Relaxed surfaces of CaMo3Se4 (P-1)

Miller indices refer to the conventional cell with roughly a = 7.1 Å, b = 7.2 Å, c = 7.2 Å, alpha = 82.0°, beta = 88.0°, gamma = 82.0°. A slab's termination, or an adsorbate's site, needn't be the most stable one. Unless it was free, the lattice is the bulk crystal's, which may come from another functional.

A (001) slab (8 Ca, 24 Mo and 32 Se atoms), relaxed in r2SCAN:
64
Lattice="7.3579 0 0 -1.7635 13.9373 0 0 0 29.2673" pbc="T T F"
Ca -1.27 10.687 7.641
Se 4.016 9.057 8.414
Se 4.882 2.125 8.487
Se 5.748 5.561 9.123
Se 4.846 12.635 9.111
Mo 3.64 4.142 9.39
Mo 2.756 11.12 9.372
Se 1.407 2.796 9.526
Se 0.527 9.689 9.517
Se 2.36 6.228 10.129
Se 1.421 13.161 10.105
Mo 5.837 3.374 10.499
Mo 4.946 10.365 10.527
Mo 3.653 1.949 10.738
Mo 2.801 8.896 10.739
Ca 0.851 0.419 11.044
Ca -0.069 7.159 10.982
Mo 4.496 5.496 11.446
Mo 3.569 12.487 11.433
Mo 1.431 11.014 11.631
Mo 2.322 4.052 11.659
Se 5.79 1.197 12.015
Se 4.942 8.209 12.018
Se -0.588 4.75 12.485
Se 5.861 11.769 12.46
Mo 4.559 3.264 12.869
Mo 3.664 10.245 12.859
Se 1.507 8.811 13.019
Se 2.392 1.849 13.072
Se 2.344 12.303 13.734
Se 3.288 5.345 13.794
Ca 0.813 3.873 14.631
Ca -0.184 10.787 14.637
Se 5.643 2.358 15.533
Se 4.699 9.315 15.474
Se 6.48 5.849 16.248
Se 5.596 12.811 16.196
Mo 4.324 4.415 16.408
Mo 3.428 11.397 16.398
Se 2.126 2.892 16.807
Se 1.217 9.91 16.782
Se 3.046 6.452 17.25
Se 2.197 13.464 17.252
Mo 6.556 3.647 17.636
Mo 5.665 10.608 17.608
Mo 4.418 2.174 17.834
Mo 3.491 9.164 17.821
Ca 1.542 0.304 18.223
Ca 0.698 7.502 18.286
Mo 5.186 5.764 18.528
Mo 4.334 12.711 18.529
Mo 3.041 4.295 18.74
Mo 2.15 11.286 18.768
Se 5.627 8.432 19.138
Se 6.567 1.499 19.162
Se -0.777 11.865 19.741
Se 0.102 4.972 19.75
Mo 5.231 3.541 19.895
Mo 4.347 10.519 19.877
Se 2.239 9.099 20.145
Se 3.141 2.026 20.156
Se 3.106 12.535 20.781
Se 3.972 5.604 20.853
Ca 1.899 3.974 21.626

A (001) slab (4 Ca, 12 Mo and 16 Se atoms), relaxed in r2SCAN with the first 11 atoms held:
32
Lattice="7.0242 0 0 0.9236 7.2997 0 0 0 28.4" pbc="T T F"
Mo 3.279 2.792 11.67
Se 6.54 5.876 11.977
Se 3.178 7.277 12.451
Mo 4.349 4.904 12.839
Se 5.488 2.584 13.054
Se 2.128 3.91 13.766
Ca 3.304 1.232 14.634
Se 5.402 5.855 15.501
Se 2.042 7.18 16.213
Mo 3.181 4.86 16.428
Se 4.352 2.487 16.816
Ca 3.28 0.092 7.622
Se 5.548 5.071 8.38
Se 2.118 6.374 9.1
Mo 3.347 4.084 9.356
Se 4.484 1.685 9.558
Se 1.147 3.055 10.12
Mo 4.393 6.174 10.493
Mo 5.551 3.85 10.725
Ca 6.853 0.864 11.141
Mo 2.121 5.101 11.435
Se 0.987 3.874 17.269
Mo 4.238 6.989 17.622
Mo 5.401 4.647 17.855
Ca 6.802 1.668 18.408
Mo 1.982 5.932 18.537
Mo 3.117 3.591 18.801
Se 6.373 6.678 19.159
Se 2.191 0.762 19.739
Mo 4.159 5.685 19.922
Se 5.296 3.427 20.178
Se 2.009 4.709 20.796

A (100) slab (8 Ca, 24 Mo and 32 Se atoms), relaxed in r2SCAN:
64
Lattice="7.3579 0 0 1.5952 14.2554 0 0 0 28.9493" pbc="T T F"
Ca 0.036 0.301 7.806
Se 4.837 0.892 8.298
Se 5.755 7.819 8.479
Se 2.393 9.018 8.973
Se 1.638 2.137 9.101
Mo 3.597 6.776 9.325
Se 5.558 11.666 9.331
Mo 4.408 14.003 9.283
Se 4.799 4.433 9.553
Se 1.329 5.792 10.021
Se 2.127 12.952 10.015
Mo 4.513 8.915 10.437
Mo 3.801 1.875 10.472
Mo 6.578 13.757 10.604
Mo 5.751 6.608 10.738
Ca 8.083 10.66 10.684
Mo 1.533 0.732 11.33
Ca 7.345 3.816 11.327
Mo 2.26 7.829 11.306
Mo 4.354 12.584 11.465
Mo 3.497 5.476 11.585
Se 6.016 1.469 11.908
Se 6.689 8.688 11.951
Se 3.21 10.022 12.441
Se 2.56 2.818 12.56
Mo 3.718 0.477 12.733
Mo 4.398 7.682 12.782
Se 6.538 12.396 12.823
Se 5.638 5.372 13.078
Se 3.183 13.519 13.508
Se 2.225 6.458 13.569
Ca 6.52 0.119 14.468
Ca 7.23 7.48 14.481
Se 4.167 1.142 15.38
Se 4.804 8.335 15.442
Se 0.754 2.227 15.871
Se 1.449 9.459 16.126
Mo 2.674 7.122 16.216
Mo 3.589 14.172 16.168
Se 3.832 4.781 16.389
Se 4.777 11.832 16.509
Se 7.734 6.13 17.042
Se 8.656 13.166 16.998
Mo 2.895 2.123 17.364
Mo 3.633 9.271 17.485
Ca 6.405 3.783 17.623
Mo 4.859 6.867 17.62
Mo 5.727 14.025 17.643
Mo 0.641 0.991 18.211
Mo 1.409 8.098 18.345
Ca 7.262 11.194 18.265
Mo 2.591 5.724 18.477
Mo 3.474 12.939 18.512
Se 5.063 1.807 18.928
Se 5.861 8.903 18.935
Se 1.593 3.167 19.396
Mo 2.796 0.823 19.624
Se 2.429 10.189 19.618
Mo 3.579 7.852 19.667
Se 4.754 5.463 19.848
Se 5.595 12.837 19.976
Se 2.232 14.035 20.47
Se 1.555 6.707 20.651
Ca 6.356 7.298 21.143

A (111) slab (6 Ca, 18 Mo and 24 Se atoms), relaxed in r2SCAN:
48
Lattice="9.5133 0 0 -4.2894 8.6858 0 0 0 29.7791" pbc="T T F"
Se 1.586 3.431 7.629
Se 8.042 1.847 8.667
Mo 1.025 1.394 9.095
Se 3.552 0.901 9.381
Mo 0.055 3.686 9.653
Mo 2.516 3.259 9.984
Ca 5.848 2.554 10.335
Ca -1.143 6.822 10.378
Se -3.837 7.994 10.515
Se 1.624 5.633 10.573
Mo -0.57 1.643 11.144
Mo 1.997 1.155 11.525
Se -1.552 4.074 11.678
Se 6.635 0.435 11.94
Mo 1.003 3.602 12.11
Se 3.637 3.012 12.299
Se -0.868 7.733 12.986
Mo 1.703 7.079 13.319
Se 0.365 1.618 13.559
Se 4.2 6.547 13.718
Mo 5.056 0.788 14.002
Mo 7.57 0.244 14.372
Se 1.032 4.966 14.689
Ca 3.836 3.777 14.89
Ca -3.065 8.12 14.89
Se 6.64 2.588 15.09
Mo 0.102 7.311 15.407
Mo 2.616 6.767 15.777
Se 3.472 1.008 16.061
Se -2.206 5.937 16.221
Mo 5.969 0.476 16.461
Se 4.251 8.507 16.793
Se 4.035 4.542 17.48
Mo 6.669 3.953 17.669
Se 1.037 7.12 17.839
Se -0.289 3.481 18.101
Mo 5.675 6.4 18.254
Mo -1.272 5.912 18.635
Se 6.049 1.922 19.206
Se -2.293 8.246 19.264
Ca 8.815 0.733 19.401
Ca 1.824 5.001 19.444
Mo 5.156 4.295 19.795
Mo -1.896 3.869 20.127
Se 4.12 6.653 20.398
Mo -2.866 6.161 20.684
Se -0.37 5.708 21.112
Se 6.086 4.124 22.15
